Relaxed surfaces of Se2Y2Bi5Sc4K3Ni4 (R3m)

Miller indices refer to the conventional cell with roughly a = 4.3 Å, c = 100.7 Å. A slab's termination, or an adsorbate's site, needn't be the most stable one. Unless it was free, the lattice is the bulk crystal's, which may come from another functional.

A (0001) slab (5 Bi, 3 K, 4 Ni, 4 Sc, 2 Se and 2 Y atoms), relaxed in r2SCAN+rVV10 with the first 15 atoms held:
20
Lattice="4.3597 0 0 -2.1799 3.7756 0 0 0 44.9606" pbc="T T F"
Se 2.18 1.259 14.053
Y 0 0 15.505
Bi 0 2.517 17.468
Ni 0 0 18.362
Sc 2.18 1.259 19.271
Bi 0 0 21.05
Ni 2.18 1.259 21.943
Sc 0 2.517 22.846
Bi 2.18 1.259 24.627
Ni 0 2.517 25.524
Sc 0 0 26.423
Bi 0 2.517 28.209
Ni 0 0 29.058
Sc 2.18 1.259 30.054
Bi 0 0 31.727
K 0 0 7.954
K 0 2.517 11.927
Y 0 2.517 33.58
Se 2.18 1.259 35.094
K 0 0 37.152

A (11-26) slab (25 Bi, 15 K, 20 Ni, 20 Sc, 10 Se and 10 Y atoms), relaxed in r2SCAN+rVV10 with the first 42 atoms held:
100
Lattice="7.5512 0 0 2.5171 33.8453 0 0 0 27.4608" pbc="T T F"
Bi 3.776 9.652 11.579
K 5.034 26.509 11.57
Ni 1.259 10.541 11.694
Sc 6.293 11.432 11.81
Bi 1.259 13.203 12.04
Ni 6.293 14.045 12.149
K 7.551 30.614 12.103
Sc 3.776 15.033 12.278
Se 2.517 32.73 12.378
Bi 6.293 16.692 12.493
Y 2.517 0.324 12.565
Y 8.81 18.537 12.733
Bi 5.034 2.271 12.818
Ni 2.517 3.157 12.933
Se 3.776 20.019 12.925
Sc 7.551 4.059 13.05
K 6.293 22.1 13.196
Bi 2.517 5.823 13.28
Ni 7.551 6.709 13.395
Sc 5.034 7.604 13.511
Bi 7.551 9.371 13.74
K 8.81 26.228 13.732
Ni 5.034 10.26 13.856
Sc 2.517 11.151 13.972
Bi 5.034 12.922 14.202
Ni 2.517 13.764 14.311
K 3.776 30.333 14.265
Sc 7.551 14.753 14.439
Se 6.293 32.449 14.54
Y 6.293 0.044 14.727
Bi 2.517 16.411 14.655
Y 5.034 18.256 14.895
Bi 1.259 1.99 14.98
Ni 6.293 2.877 15.095
Se 7.551 19.738 15.087
Sc 3.776 3.779 15.212
Bi 6.293 5.543 15.441
K 2.517 21.819 15.357
Ni 3.776 6.428 15.556
Sc 1.259 7.323 15.673
Bi 3.776 9.09 15.902
K 5.034 25.947 15.894
K 7.808 32.015 7.303
Se 2.884 33.467 8.092
Bi 5.145 2.983 8.284
Y 2.657 1.077 8.601
Bi 2.616 6.54 8.722
Ni 2.594 3.845 8.816
Sc 7.665 4.725 8.845
K 8.672 27.159 9.029
Bi 7.65 10.044 9.198
Ni 7.62 7.323 9.256
Sc 5.149 8.238 9.304
Ni 5.122 10.862 9.722
Bi 5.142 13.572 9.678
Sc 2.622 11.763 9.761
K 3.859 30.988 9.849
Bi 2.513 17.024 10.079
Ni 2.606 14.349 10.167
Se 6.417 33.011 10.226
Y 6.377 0.646 10.291
Sc 7.657 15.266 10.253
Bi 1.245 2.622 10.722
K 2.231 22.14 10.672
Ni 6.311 3.47 10.754
Y 4.992 18.725 10.844
Sc 3.787 4.366 10.853
Se 7.314 20.186 10.874
Bi 6.278 6.103 11.138
Ni 3.807 7.028 11.222
Sc 1.257 7.892 11.3
Ni 1.288 9.988 16.035
Sc 6.288 10.833 16.19
Bi 1.244 12.605 16.314
Ni 6.304 13.446 16.48
Se 2.786 32.323 16.612
Sc 3.752 14.419 16.652
Y 5.123 33.809 16.655
Bi 6.284 16.058 16.757
K 7.842 30.436 16.846
Ni 2.593 2.744 17.088
Y 8.714 17.926 17.151
Se 3.636 19.48 17.229
Bi 5.128 1.769 17.343
Sc 7.655 3.597 17.271
Ni 7.632 6.239 17.543
K 6.194 21.551 17.556
Sc 5.135 7.119 17.733
Bi 2.609 5.329 17.844
Ni 5.109 9.755 18.03
Sc 2.597 10.648 18.21
Bi 7.652 8.832 18.306
K 8.958 25.329 18.432
Ni 2.565 13.23 18.473
Sc 7.635 14.121 18.612
Bi 5.121 12.368 18.76
Y 4.908 17.627 18.831
Bi 2.47 15.804 19.266
Se 7.182 19.083 19.304
K 2.225 20.637 20.072

A (11-20) slab (25 Bi, 15 K, 20 Ni, 20 Sc, 10 Se and 10 Y atoms), relaxed in r2SCAN+rVV10 with the first 20 atoms held:
100
Lattice="7.5512 0 0 2.5171 33.5633 0 0 0 24.2794" pbc="T T F"
Se 0 0.008 12.14
Y 2.517 1.46 12.14
Bi 5.034 3.423 12.14
Ni 2.517 4.317 12.14
Sc 7.551 5.226 12.14
Bi 2.517 7.005 12.14
Ni 7.551 7.898 12.14
Sc 5.034 8.8 12.14
Bi 7.551 10.582 12.14
Ni 5.034 11.479 12.14
Sc 2.517 12.378 12.14
Bi 5.034 14.164 12.14
Ni 2.517 15.013 12.14
Sc 7.551 16.009 12.14
Bi 2.517 17.681 12.14
Y 5.034 19.542 12.14
Se 7.551 21.037 12.14
K 2.517 23.135 12.14
K 5.034 27.298 12.14
K 7.551 31.437 12.14
K 5.052 27.299 7.311
K 7.862 31.972 7.306
K 2.173 22.76 7.382
Bi 2.604 7.115 7.53
Bi 7.633 10.644 7.536
Bi 2.474 17.666 7.496
Bi 5.139 3.537 7.561
Bi 5.115 14.196 7.555
Se 0.344 0.179 7.807
Sc 7.655 5.331 7.887
Sc 5.127 8.871 7.891
Sc 2.593 12.417 7.877
Ni 2.561 15.016 7.949
Sc 7.632 15.923 7.923
Se 7.199 20.931 7.882
Ni 2.588 4.454 7.97
Ni 7.609 7.961 7.955
Ni 5.088 11.51 7.951
Y 2.653 1.67 8.106
Y 4.907 19.448 8.145
K 8.822 27.309 9.731
Y 6.37 1.477 9.845
Ni 6.313 4.344 9.943
Sc 3.783 5.239 9.92
Ni 3.797 7.925 9.946
Sc 1.242 8.788 9.908
Ni 1.271 11.485 9.94
Sc 6.27 12.342 9.905
Ni 6.301 14.979 9.949
Sc 3.744 15.965 9.906
Y 8.713 19.512 9.862
K 6.187 23.156 9.924
K 3.862 31.509 9.868
Se 3.897 0.001 9.975
Bi 1.244 3.49 10.015
Bi 6.271 7 9.983
Bi 3.744 10.564 9.981
Bi 1.236 14.115 10.004
Bi 6.277 17.607 10.002
Se 3.634 21.058 9.985
Se 3.897 0.001 14.304
Bi 1.244 3.49 14.265
Ni 6.313 4.344 14.336
Bi 6.271 7 14.297
Ni 3.797 7.925 14.333
Bi 3.744 10.564 14.298
Ni 1.271 11.485 14.339
Bi 1.236 14.115 14.276
Ni 6.301 14.979 14.33
Bi 6.277 17.607 14.277
Se 3.634 21.058 14.294
Y 6.37 1.477 14.434
Sc 3.783 5.239 14.36
Sc 1.242 8.788 14.371
Sc 6.27 12.342 14.375
Sc 3.744 15.965 14.374
Y 8.713 19.512 14.417
K 6.187 23.156 14.355
K 3.862 31.509 14.412
K 8.822 27.309 14.548
Y 4.907 19.448 16.135
Y 2.653 1.67 16.173
Ni 2.588 4.454 16.309
Ni 7.609 7.961 16.324
Ni 5.088 11.51 16.329
Ni 2.561 15.016 16.33
Sc 7.655 5.331 16.393
Sc 5.127 8.871 16.388
Sc 2.593 12.417 16.402
Sc 7.632 15.923 16.356
Se 7.199 20.931 16.398
Se 0.344 0.179 16.472
Bi 5.139 3.537 16.718
Bi 2.604 7.115 16.749
Bi 7.633 10.644 16.743
Bi 5.115 14.196 16.725
Bi 2.474 17.666 16.783
K 2.173 22.76 16.897
K 5.052 27.299 16.968
K 7.862 31.972 16.973

A (11-23) slab (25 Bi, 15 K, 20 Ni, 20 Sc, 10 Se and 10 Y atoms), relaxed in r2SCAN+rVV10 with the first 35 atoms held:
100
Lattice="7.5512 0 0 -1.2585 33.634 0 0 0 26.1681" pbc="T T F"
Sc 0 15.693 11.131
Bi 2.517 17.362 11.239
Y 5.034 19.218 11.36
Se 0 20.71 11.456
K 2.517 22.804 11.592
K 5.034 26.958 11.862
K 0 31.088 12.131
Se 2.517 33.218 12.269
Y 6.293 1.033 12.363
Bi 1.259 2.992 12.49
Ni 6.293 3.884 12.548
Sc 3.776 4.791 12.607
Bi 6.293 6.566 12.722
Ni 3.776 7.457 12.78
Sc 1.259 8.358 12.839
Bi 3.776 10.136 12.954
Ni 1.259 11.031 13.012
Sc 6.293 11.928 13.071
Bi 1.259 13.71 13.186
Ni 6.293 14.557 13.241
Sc 3.776 15.552 13.306
Bi 6.293 17.22 13.414
Y 1.259 19.077 13.535
Se 3.776 20.569 13.632
K 6.293 22.663 13.768
K 1.259 26.817 14.038
K 3.776 30.947 14.306
Se 6.293 33.077 14.444
Y 2.517 0.892 14.538
Bi 5.034 2.851 14.665
Ni 2.517 3.742 14.723
Sc 0 4.65 14.782
Bi 2.517 6.425 14.898
Ni 0 7.316 14.955
Sc 5.034 8.217 15.014
K 0.256 32.173 7.245
Se 4.138 0.04 7.944
Bi 1.365 3.407 7.92
Bi 6.384 6.985 8.129
Y 6.427 1.525 8.359
Ni 6.364 4.302 8.395
Sc 3.884 5.181 8.368
Bi 3.867 10.509 8.369
Ni 3.836 7.8 8.61
Sc 1.359 8.716 8.606
Bi 1.359 14.068 8.635
Ni 1.324 11.353 8.843
Sc 6.387 12.269 8.829
Bi 6.29 17.532 8.816
Ni 6.369 14.86 9.092
Sc 3.893 15.773 9.109
K 6.041 22.613 9.054
K 1.151 27.256 9.274
Se 3.534 20.756 9.396
Y 1.217 19.278 9.462
K 3.838 31.309 9.861
Y 2.597 1.205 10.074
Se -1.139 33.353 10.1
Bi 5.017 3.205 10.377
Ni 2.533 4.053 10.353
Sc 0.007 4.952 10.394
Bi 2.496 6.704 10.569
Ni 0.024 7.632 10.593
Sc 5.022 8.498 10.612
Bi -0.025 10.266 10.798
Ni 5.053 11.19 10.821
Sc 2.506 12.058 10.844
Bi 5.027 13.816 11.054
Ni 2.545 14.711 11.073
Bi -0.024 9.972 15.106
Ni 5.054 10.897 15.2
Sc 2.499 11.747 15.299
Bi 5.015 13.525 15.315
Ni 2.526 14.38 15.426
Sc -0.026 15.36 15.537
Bi 2.502 17.007 15.543
Y 4.939 18.894 15.818
Se -0.143 20.452 15.783
K 2.423 22.526 15.973
Y 6.38 0.935 16.467
K 5.13 26.658 16.474
Se 2.787 33.079 16.519
Ni 6.369 3.737 16.721
Sc 3.879 4.6 16.849
Ni 3.854 7.254 16.949
K 0.283 31.234 16.901
Bi 1.352 2.78 17.038
Sc 1.354 8.144 17.08
Ni 1.317 10.783 17.193
Bi 6.383 6.366 17.309
Sc 6.371 11.687 17.323
Ni 6.339 14.284 17.425
Bi 3.866 9.892 17.54
Sc 3.858 15.189 17.508
Y 1.127 18.723 17.516
Bi 1.342 13.439 17.765
Se 3.422 20.178 17.876
Bi 6.252 16.899 18.051
K 5.921 21.994 18.511
K 1.333 26.028 18.846

A (11-23) slab (25 Bi, 15 K, 20 Ni, 20 Sc, 10 Se and 10 Y atoms), relaxed in r2SCAN+rVV10 with the first 36 atoms held:
100
Lattice="7.5512 0 0 -1.2585 33.634 0 0 0 26.1666" pbc="T T F"
Ni 1.259 11.031 11.105
Sc 6.293 11.928 11.164
Bi 1.259 13.71 11.279
Ni 6.293 14.557 11.334
Sc 3.776 15.552 11.399
Bi 6.293 17.22 11.507
Y 1.259 19.077 11.628
Se 3.776 20.569 11.725
K 6.293 22.663 11.861
K 1.259 26.817 12.131
K 3.776 30.947 12.399
Se 6.293 33.077 12.537
Y 2.517 0.892 12.631
Bi 5.034 2.851 12.758
Ni 2.517 3.742 12.816
Sc 0 4.65 12.875
Bi 2.517 6.425 12.991
Ni 0 7.316 13.048
Sc 5.034 8.217 13.107
Bi 0 9.995 13.222
Ni 5.034 10.889 13.281
Sc 2.517 11.786 13.339
Bi 5.034 13.569 13.455
Ni 2.517 14.416 13.51
Sc 0 15.41 13.574
Bi 2.517 17.079 13.683
Y 5.034 18.936 13.803
Se 0 20.427 13.9
K 2.517 22.522 14.036
K 5.034 26.675 14.306
K 0 30.806 14.574
Se 2.517 32.936 14.712
Y 6.293 0.75 14.806
Bi 1.259 2.709 14.934
Ni 6.293 3.601 14.992
Sc 3.776 4.509 15.051
K 1.22 27.616 7.339
K 4.112 31.79 7.586
Bi 5.141 3.272 8.194
Se -0.911 33.546 8.214
Bi 2.608 6.843 8.399
Y 2.659 1.37 8.618
Sc 0.107 5.039 8.641
Ni 2.589 4.158 8.665
Bi 0.087 10.374 8.651
Ni 0.06 7.662 8.88
Sc 5.135 8.582 8.88
Bi 5.139 13.92 8.901
Ni 5.106 11.216 9.134
Sc 2.618 12.12 9.1
Bi 2.513 17.396 9.078
Ni 2.605 14.732 9.338
K 2.236 22.532 9.319
Sc 0.104 15.652 9.363
Y 4.992 19.143 9.731
Se -0.238 20.608 9.668
K 4.966 26.988 9.695
K 0.075 31.187 10.126
Y 6.371 1.063 10.328
Se 2.641 33.213 10.373
Bi 1.244 3.057 10.642
Ni 6.311 3.914 10.626
Sc 3.782 4.81 10.661
Bi 6.271 6.564 10.837
Ni 3.799 7.491 10.862
Sc 1.245 8.354 10.882
Bi 3.748 10.127 11.072
Bi 6.268 6.266 15.141
Ni 3.797 7.196 15.234
Sc 1.238 8.055 15.334
Bi 3.742 9.833 15.375
Ni 1.27 10.75 15.476
Sc 6.271 11.601 15.57
Bi 1.236 13.381 15.58
Ni 6.299 14.235 15.694
Sc 3.747 15.216 15.804
Bi 6.281 16.86 15.804
Y 1.162 18.749 16.077
Se 3.636 20.31 16.056
K 6.209 22.399 16.245
Y 2.601 0.797 16.735
Se -0.985 32.927 16.792
K 1.387 26.372 16.895
Ni 2.592 3.594 16.99
Sc 0.096 4.456 17.114
Ni 0.055 7.095 17.223
K 4.021 31.177 17.192
Bi 5.126 2.635 17.309
Sc 5.124 8.002 17.346
Ni 5.086 10.642 17.464
Bi 2.604 6.216 17.583
Sc 2.589 11.546 17.594
Ni 2.558 14.143 17.693
Bi 0.08 9.747 17.819
Sc 0.079 15.043 17.777
Y 4.905 18.561 17.773
Bi 5.113 13.299 18.033
Se -0.37 20.042 18.15
Bi 2.468 16.763 18.321
K 2.212 21.671 18.804

A (1 1 -2 12) slab (25 Bi, 15 K, 20 Ni, 20 Sc, 10 Se and 10 Y atoms), relaxed in r2SCAN+rVV10 with the first 60 atoms held:
100
Lattice="7.5512 0 0 2.5171 34.6774 0 0 0 30.3511" pbc="T T F"
K 7.551 29.331 12
Ni 2.517 12.338 12.089
Bi 6.293 4.039 12.186
Sc 7.551 13.302 12.34
Ni 3.776 4.903 12.41
Se 2.517 31.396 12.536
Sc 1.259 5.777 12.637
Bi 2.517 14.921 12.761
Y 5.034 32.802 12.901
Bi 3.776 7.502 13.085
K 8.81 24.777 13.069
Y 5.034 16.722 13.228
Ni 1.259 8.369 13.311
Bi 5.034 0.024 13.395
Sc 6.293 9.239 13.537
Ni 2.517 0.889 13.62
Se 7.551 18.168 13.604
Sc 7.551 1.77 13.848
Bi 1.259 10.968 13.986
K 2.517 20.2 14.132
K 3.776 28.783 14.109
Ni 6.293 11.79 14.199
Bi 2.517 3.491 14.296
Sc 3.776 12.754 14.45
Ni 7.551 4.355 14.52
Se 6.293 30.848 14.646
Sc 5.034 5.229 14.747
Bi 6.293 14.373 14.87
Y 8.81 32.254 15.011
Bi 7.551 6.953 15.195
K 5.034 24.229 15.179
Y 1.259 16.174 15.338
Ni 5.034 7.821 15.421
Bi 3.776 34.154 15.505
Sc 2.517 8.691 15.647
Ni 6.293 0.341 15.729
Se 3.776 17.62 15.714
Sc 3.776 1.221 15.958
Bi 5.034 10.42 16.096
K 6.293 19.651 16.242
K 7.551 28.235 16.219
Ni 2.517 11.242 16.309
Bi 6.293 2.943 16.405
Ni 3.776 3.807 16.63
Sc 7.551 12.206 16.56
Se 2.517 30.3 16.756
Sc 1.259 4.681 16.857
Bi 2.517 13.825 16.98
Y 5.034 31.705 17.121
Bi 3.776 6.405 17.305
K 8.81 23.68 17.288
Y 5.034 15.626 17.448
Ni 1.259 7.273 17.53
Bi 7.551 33.605 17.615
Sc 6.293 8.143 17.756
Se 7.551 17.072 17.824
Ni 5.034 34.47 17.839
Sc 7.551 0.673 18.068
Bi 1.259 9.872 18.205
K 2.517 19.103 18.352
K 7.242 0.556 6.54
Se 2.874 32.73 8.301
Bi 5.104 1.35 9.034
Y 5.212 33.996 9.06
Ni 2.524 2.05 9.539
K 3.797 30.124 9.748
Sc 7.698 2.953 9.773
Bi 2.622 4.752 9.877
Ni 7.641 5.497 10.505
Se 6.401 31.914 10.498
Y 8.876 33.395 10.643
Sc 5.147 6.377 10.669
Bi 7.641 8.183 10.773
Bi 1.25 0.615 11.351
Ni 5.119 8.934 11.394
Ni 6.314 1.459 11.503
Sc 2.588 9.829 11.517
Sc 3.777 2.351 11.7
Bi 5.096 11.626 11.676
Ni 6.307 10.669 18.426
Ni 7.618 3.344 18.581
Bi 2.582 2.368 18.73
Sc 3.761 11.61 18.725
Sc 5.122 4.206 18.871
Bi 6.296 13.217 19.028
Ni 5.117 6.811 19.476
Bi 7.643 5.848 19.634
Y 1.172 15.025 19.642
K 5.213 23.109 19.685
Sc 2.6 7.658 19.782
Se 3.639 16.548 19.928
Ni 2.581 10.2 20.403
Bi 5.13 9.298 20.542
K 6.197 18.547 20.535
Sc 7.626 11.071 20.651
Y 4.911 14.502 21.276
Bi 2.466 12.659 21.498
Se 7.181 15.88 21.934
K 1.595 21.878 22.04
K 2.268 17.117 22.994

A (1 0 -1 13) slab (20 Bi, 12 K, 16 Ni, 16 Sc, 8 Se and 8 Y atoms), relaxed in r2SCAN+rVV10 with the first 31 atoms held:
80
Lattice="4.3597 0 0 -2.1799 37.3387 0 0 0 28.925" pbc="T T F"
Y 2.18 13.706 12.211
K 0 22.332 12.206
Y 2.18 30.93 12.215
Ni 0 4.803 12.35
Bi 0 33.246 12.486
Se 0 15.601 12.687
Sc 2.18 35.419 12.827
K 2.18 18.039 12.899
Ni 0 9.083 13.064
Bi 2.18 0.231 13.179
Sc 0 2.396 13.524
Bi 2.18 4.549 13.874
Sc 0 6.714 14.219
Ni 0 35.153 14.357
Bi 2.18 8.871 14.568
Sc 0 11.082 14.89
K 0 28.258 14.918
Ni 2.18 2.136 15.051
Se 2.18 30.728 15.114
Bi 2.18 13.136 15.289
Y 0 15.36 15.605
K 2.18 23.986 15.6
Y 0 32.585 15.609
Ni 2.18 6.458 15.744
Bi 2.18 34.901 15.88
Se 2.18 17.255 16.081
Sc 0 37.073 16.221
K 0 19.693 16.293
Ni 2.18 10.737 16.458
Bi 0 1.885 16.573
Sc 2.18 4.05 16.918
Bi 2.18 5.53 7.741
K 0 25.434 7.729
Sc 0 7.652 8.181
Bi 2.18 9.777 8.313
Se 2.18 27.735 8.362
Ni 0 36.065 8.517
K 2.18 20.771 8.589
Y 0 11.891 9.018
Y 0 29.447 9.037
Bi 2.18 31.706 8.998
Ni 2.18 3.3 9.114
Se 2.18 13.826 9.303
K 0 16.22 9.377
Sc 0 33.723 9.491
Ni 2.18 7.438 9.696
Bi 2.18 35.93 9.723
Sc 2.18 0.764 10.178
Bi 0 2.878 10.389
Sc 2.18 5.053 10.785
Ni 2.18 33.527 11.009
Bi 0 7.215 11.201
K 2.18 26.559 11.424
Sc 2.18 9.4 11.452
Ni 0 0.478 11.676
Se 0 29.052 11.797
Bi 0 11.472 11.963
Bi 0 6.222 17.246
Sc 2.18 8.364 17.649
Ni 2.18 36.795 17.757
Bi 0 10.502 17.873
Sc 2.18 12.762 18.329
Ni 0 3.858 18.442
K 2.18 29.961 18.387
Se 0 32.374 18.495
Y 2.18 34.222 18.82
Bi 0 14.779 18.921
Y 2.18 17.007 18.851
Ni 0 8.136 19.13
K 0 25.603 19.213
Se 0 18.756 19.41
Bi 0 36.439 19.425
Sc 0 1.441 19.526
Ni 0 12.282 19.699
K 2.18 21.059 19.976
Bi 2.18 3.717 20.118
Sc 0 5.819 20.241
Ni 2.18 1.26 20.746
Bi 2.18 7.978 20.821
Sc 0 10.095 20.791

A (01-15) slab (15 Bi, 9 K, 12 Ni, 12 Sc, 6 Se and 6 Y atoms), relaxed in r2SCAN+rVV10 with the first 31 atoms held:
60
Lattice="4.3597 0 0 2.1799 34.1481 0 0 0 30.111" pbc="T T F"
Sc 4.36 14.343 12.359
Bi 4.36 1.509 12.514
Sc 2.18 10.542 12.927
Se 4.36 32.069 13.121
K 2.18 25.671 13.202
Se 4.36 19.285 13.285
Ni 2.18 13.132 13.412
Sc 4.36 6.794 13.504
Bi 2.18 15.755 13.904
Ni 4.36 9.427 13.998
Sc 2.18 3.049 14.083
Bi 4.36 12.066 14.493
Ni 2.18 5.675 14.575
Y 2.18 33.264 14.626
K 2.18 21.116 14.909
Bi 2.18 8.314 15.07
Ni 4.36 1.924 15.152
K 4.36 29.507 15.202
Y 4.36 17.352 15.484
Bi 4.36 4.566 15.648
Sc 2.18 13.648 16.07
Bi 2.18 0.813 16.224
Sc 4.36 9.846 16.638
Se 2.18 31.373 16.832
K 4.36 24.975 16.913
Se 2.18 18.589 16.996
Ni 4.36 12.436 17.123
Sc 2.18 6.098 17.215
Bi 4.36 15.059 17.615
Ni 2.18 8.731 17.709
Sc 4.36 2.354 17.794
K 4.36 31.577 7.607
Sc 2.18 14.877 8.879
K 4.36 27.007 8.968
Sc 4.36 11.225 9.228
Se 2.18 32.982 9.399
Ni 4.36 13.769 9.697
Sc 2.18 7.502 9.808
Bi 4.36 16.545 10.047
Ni 2.18 10.097 10.24
Sc 4.36 3.74 10.427
Ni 4.36 6.382 10.826
Bi 2.18 12.692 10.821
Y 4.36 34.053 10.89
Bi 4.36 9.004 11.335
Ni 2.18 2.657 11.421
K 2.18 30.396 11.379
Bi 2.18 5.277 11.91
Y 2.18 17.906 11.878
Bi 2.18 11.36 18.146
Y 4.36 32.64 18.235
Ni 4.36 4.984 18.298
Bi 4.36 7.607 18.726
K 4.36 20.4 18.714
Ni 2.18 1.239 18.84
Y 2.18 16.712 19.019
Bi 2.18 3.862 19.304
Bi 4.36 0.124 19.887
Se 4.36 17.745 20.602
K 2.18 18.611 22.681

A (01-12) slab (15 Bi, 9 K, 12 Ni, 12 Sc, 6 Se and 6 Y atoms), relaxed in r2SCAN+rVV10 with the first 24 atoms held:
60
Lattice="4.3597 0 0 0 33.6575 0 0 0 28.6431" pbc="T T F"
Bi 0 6.609 12.127
Sc 0 11.966 12.528
Ni 0 14.594 12.726
K 2.18 31.067 12.699
Bi 0 17.255 12.925
Bi 2.18 2.943 13.114
K 0 22.694 13.333
Sc 2.18 8.305 13.516
Ni 2.18 10.976 13.716
Bi 2.18 13.653 13.917
Se 0 33.101 14.113
Y 2.18 19.017 14.319
Sc 0 4.647 14.504
Ni 0 7.311 14.703
Bi 0 9.988 14.904
K 2.18 26.751 14.899
Sc 0 15.4 15.31
Y 2.18 0.797 15.477
Ni 2.18 3.646 15.691
Se 0 20.413 15.686
Bi 2.18 6.326 15.892
Sc 2.18 11.684 16.294
Ni 2.18 14.312 16.491
K 0 30.784 16.464
Sc 0 15.779 7.991
Sc 2.18 12.201 8.768
Ni 2.18 14.776 8.935
K 0 31.794 8.879
Bi 2.18 17.574 8.953
Sc 0 8.576 9.778
Ni 0 11.205 9.908
Bi 0 13.846 10.19
Se 2.18 33.484 10.402
Y 0 19.12 10.638
K 0 27.25 10.747
Sc 2.18 4.929 10.799
Ni 2.18 7.584 10.913
Bi 2.18 10.251 11.121
Sc 2.18 15.664 11.488
Y 0 1.12 11.707
Ni 0 3.954 11.906
Se 2.18 20.62 11.874
Bi 2.18 16.923 16.757
Bi 0 2.728 16.86
K 2.18 22.423 17.152
Sc 0 8.024 17.318
Ni 0 10.697 17.482
Bi 0 13.35 17.623
Se 2.18 32.811 17.827
Y 0 18.78 17.929
Sc 2.18 4.355 18.335
Ni 2.18 7.033 18.501
Bi 2.18 9.696 18.622
Y 0 0.586 19.084
K 0 26.213 19.085
Se 2.18 20.005 19.331
Ni 0 3.368 19.452
Bi 0 6.033 19.631
Bi 2.18 2.337 20.603
K 0 21.65 20.934

A (11-26) slab (25 Bi, 15 K, 20 Ni, 20 Sc, 10 Se and 10 Y atoms), relaxed in r2SCAN+rVV10 with the first 37 atoms held:
100
Lattice="7.5512 0 0 2.5171 33.8453 0 0 0 26.2522" pbc="T T F"
Y 2.517 0.324 11.158
Y 8.81 18.537 11.325
Bi 5.034 2.271 11.411
Ni 2.517 3.157 11.526
Se 3.776 20.019 11.518
Sc 7.551 4.059 11.643
K 6.293 22.1 11.788
Bi 2.517 5.823 11.872
Ni 7.551 6.709 11.987
Sc 5.034 7.604 12.103
Bi 7.551 9.371 12.333
K 8.81 26.228 12.324
Ni 5.034 10.26 12.448
Sc 2.517 11.151 12.564
Bi 5.034 12.922 12.794
Ni 2.517 13.764 12.904
K 3.776 30.333 12.858
Sc 7.551 14.753 13.032
Se 6.293 32.449 13.133
Bi 2.517 16.411 13.247
Y 6.293 0.044 13.32
Y 5.034 18.256 13.487
Bi 1.259 1.99 13.572
Ni 6.293 2.877 13.688
Se 7.551 19.738 13.68
Sc 3.776 3.779 13.805
K 2.517 21.819 13.95
Bi 6.293 5.543 14.034
Ni 3.776 6.428 14.149
Sc 1.259 7.323 14.265
Bi 3.776 9.09 14.495
K 5.034 25.947 14.486
Ni 1.259 9.979 14.61
Sc 6.293 10.87 14.726
Bi 1.259 12.642 14.956
K 7.551 30.052 15.019
Ni 6.293 13.484 15.065
K 8.761 27.275 7.592
Bi 7.688 10.03 7.842
Sc 5.315 8.252 8.123
K 4.069 31.447 8.145
Ni 5.107 10.847 8.324
Bi 5.136 13.563 8.259
Sc 2.618 11.762 8.368
Bi 2.512 17.013 8.67
Ni 2.587 14.325 8.766
Sc 7.667 15.23 8.856
Se 6.561 33.138 8.916
Bi 1.321 2.596 9.064
K 2.252 22.065 9.194
Y 6.395 0.669 9.322
Ni 6.355 3.434 9.546
Sc 3.728 4.416 9.523
Y 5.008 18.665 9.476
Se 7.302 20.168 9.474
Bi 6.342 6.045 9.624
Ni 3.793 7.003 9.823
Sc 1.235 7.86 9.834
K 4.957 26.5 9.901
Bi 3.727 9.622 10.2
Ni 1.279 10.541 10.294
Sc 6.28 11.412 10.362
K 7.583 30.672 10.638
Bi 1.25 13.154 10.681
Ni 6.318 14.028 10.735
Sc 3.773 15.007 10.82
Se 2.598 32.657 11.005
Bi 6.327 16.629 11.134
Sc 3.756 14.439 15.25
Se 2.623 32.143 15.269
Bi 6.289 16.083 15.354
Y 5.101 33.604 15.589
Bi 5.023 1.774 15.671
Y 8.723 17.942 15.745
Ni 2.542 2.629 15.85
Se 3.645 19.497 15.823
Sc 7.589 3.516 16
K 6.218 21.571 16.143
Bi 2.475 5.352 16.216
Ni 7.53 6.174 16.309
Sc 5.171 7.073 16.421
Ni 5.132 9.797 16.606
Sc 2.619 10.644 16.785
Bi 7.668 8.854 16.854
Ni 2.587 13.264 17.09
K 8.939 25.497 17.055
Sc 7.626 14.161 17.216
Bi 5.136 12.388 17.344
Y 8.922 33.561 17.326
Y 4.915 17.649 17.431
Se 6.631 32.013 17.411
K 4.038 30.28 17.708
Ni 6.364 2.471 17.831
Bi 2.47 15.833 17.874
Se 7.187 19.106 17.899
Sc 3.826 3.323 17.99
Bi 1.348 1.482 18.104
Ni 3.961 5.739 18.278
Bi 6.402 5.036 18.538
K 2.237 20.621 18.692
